Relaxed crystal structures

Cs2P2Se6 (Immm), relaxed in r2SCAN+rVV10:
{"group": "Immm", "cell": {"a": 7.419, "b": 8.859, "c": 9.804}, "sites": [["Cs", "4g", 0, 0.2693, 0], ["P", "4i", 0, 0, 0.3382], ["Se", "4h", 0, 0.1902, 0.5], ["Se", "8m", 0.247, 0, 0.2262]]}

CsPS3 (R3), relaxed in r2SCAN+rVV10:
{"group": "R3", "cell": {"a": 13.082, "c": 9.708}, "sites": [["Cs", "9b", 0.5145, 0.4755, 0.895], ["P", "9b", 0.1764, 0.0843, 0.0234], ["S", "9b", 0.1836, 0.0877, 0.2248], ["S", "9b", 0.3266, 0.1566, 0.9174], ["S", "9b", 0.0898, 0.1719, 0.9385]]}

CsPS3 (Cc), relaxed in r2SCAN+rVV10:
{"group": "Cc", "cell": {"a": 7.53, "b": 15.134, "c": 5.888, "beta": 122.62}, "sites": [["Cs", "4a", 0, 0.6731, 0], ["P", "4a", 0.1339, 0.9341, 0.7332], ["S", "4a", -0.0052, 0.9507, -0.0337], ["S", "4a", 0.4419, 0.9396, 0.9524], ["S", "4a", 0.9937, 0.8253, 0.5261]]}

CsPS3 (C2221), relaxed in r2SCAN+rVV10:
{"group": "C222_1", "cell": {"a": 9.18, "b": 11.758, "c": 5.281}, "sites": [["Cs", "4b", 0, 0.1495, 0.25], ["P", "4a", 0.3705, 0, 0], ["S", "4b", 0, 0.602, 0.25], ["S", "8c", 0.2359, 0.3828, 0.3052]]}

Cs2P4S11 (C2), relaxed in r2SCAN+rVV10:
{"group": "C2", "cell": {"a": 19.207, "b": 5.289, "c": 8.82, "beta": 87.6}, "sites": [["Cs", "4c", 0.3415, 0.473, 0.746], ["P", "4c", 0.0347, 0.2917, 0.8132], ["P", "4c", 0.1536, 0.7677, 0.7444], ["S", "2a", 0, 0.0564, 0], ["S", "4c", 0.072, 1.0061, 0.6639], ["S", "4c", 0.1087, 0.5158, 0.9171], ["S", "4c", 0.9657, 0.4612, 0.6964], ["S", "4c", 0.1809, 0.5766, 0.562], ["S", "4c", 0.22, 0.9504, 0.8672]]}

Cs2P4S11 (P1), relaxed in r2SCAN+rVV10:
{"group": "P1", "cell": {"a": 5.77, "b": 8.877, "c": 9.302, "alpha": 83.12, "beta": 96.44, "gamma": 73.48}, "sites": [["Cs", "1a", 0.769, 0.465, 0.85], ["Cs", "1a", 0.4616, 0.0905, 0.3379], ["P", "1a", 1.0367, 0.7763, 0.1879], ["P", "1a", 0.6632, 0.5539, 0.2811], ["P", "1a", 0.9793, 0.9158, 0.8105], ["P", "1a", 0.3677, 0.1722, 0.7612], ["S", "1a", 0.0314, -0.0303, 0.0257], ["S", "1a", 0.7032, 0.7387, 0.1126], ["S", "1a", 0.2996, 0.5645, 0.1691], ["S", "1a", 0.0707, 0.8572, 0.3701], ["S", "1a", 0.8352, 0.3401, 0.244], ["S", "1a", 0.6842, 0.6216, 0.4696], ["S", "1a", 0.6096, 0.9397, 0.7367], ["S", "1a", 1.0292, 0.1165, 0.6854], ["S", "1a", 0.1539, 0.7073, 0.7731], ["S", "1a", 0.3483, 0.3417, 0.6021], ["S", "1a", 0.4013, 0.2145, 0.962]]}

Cs2P4Se11 (C2), relaxed in r2SCAN+rVV10:
{"group": "C2", "cell": {"a": 19.551, "b": 5.67, "c": 9.226, "beta": 88.32}, "sites": [["Cs", "4c", 0.3401, 0.473, 0.7523], ["P", "4c", 0.0325, 0.2959, 0.81], ["P", "4c", 0.154, 0.7726, 0.7384], ["Se", "2a", 0, 0.052, 0], ["Se", "4c", 0.0693, 0.0109, 0.6524], ["Se", "4c", 0.1111, 0.5237, 0.9176], ["Se", "4c", 0.9574, 0.4623, 0.6879], ["Se", "4c", 0.1831, 0.5795, 0.5498], ["Se", "4c", 0.225, 0.956, 0.8681]]}

Cs2P4S11 (C2), relaxed in r2SCAN+rVV10:
{"group": "C2", "cell": {"a": 21.214, "b": 5.263, "c": 8.064, "beta": 94.2}, "sites": [["Cs", "4c", 0.3427, 0.481, 0.7527], ["P", "4c", 0.0322, 0.2844, 0.8197], ["P", "4c", 0.1637, 0.2409, 0.7376], ["S", "2a", 0, 0.0262, 0], ["S", "4c", 0.076, 0.0316, 0.6664], ["S", "4c", 0.1149, 0.4612, 0.9197], ["S", "4c", 0.9649, 0.4954, 0.7213], ["S", "4c", 0.1885, 0.455, 0.5553], ["S", "4c", 0.2255, 0.0151, 0.8545]]}

Cs2P4S11 (P1), relaxed in r2SCAN+rVV10:
{"group": "P1", "cell": {"a": 6.16, "b": 6.696, "c": 10.979, "alpha": 90.72, "beta": 79.36, "gamma": 81.82}, "sites": [["Cs", "1a", 0.923, 0.54, 0.308], ["Cs", "1a", 0.5415, 0.7492, 0.8004], ["P", "1a", 0.9158, -0.0091, 0.0183], ["P", "1a", 0.3724, 0.9317, 0.1783], ["P", "1a", 0.3611, 0.8371, 0.4883], ["P", "1a", 0.0626, 0.2014, 0.7109], ["S", "1a", 0.9881, 0.7059, -0.0239], ["S", "1a", 0.8042, 0.1822, 0.889], ["S", "1a", 0.1869, 0.1307, 0.0662], ["S", "1a", 0.6548, 0.0895, 0.1786], ["S", "1a", 0.4489, 0.6504, 0.1275], ["S", "1a", 0.1774, 0.0133, 0.3503], ["S", "1a", 0.3778, 0.5469, 0.4605], ["S", "1a", 0.6193, 0.9674, 0.4974], ["S", "1a", 0.095, 0.8914, 0.6465], ["S", "1a", 0.8675, 0.3682, 0.6193], ["S", "1a", 0.3316, 0.2728, 0.7558]]}
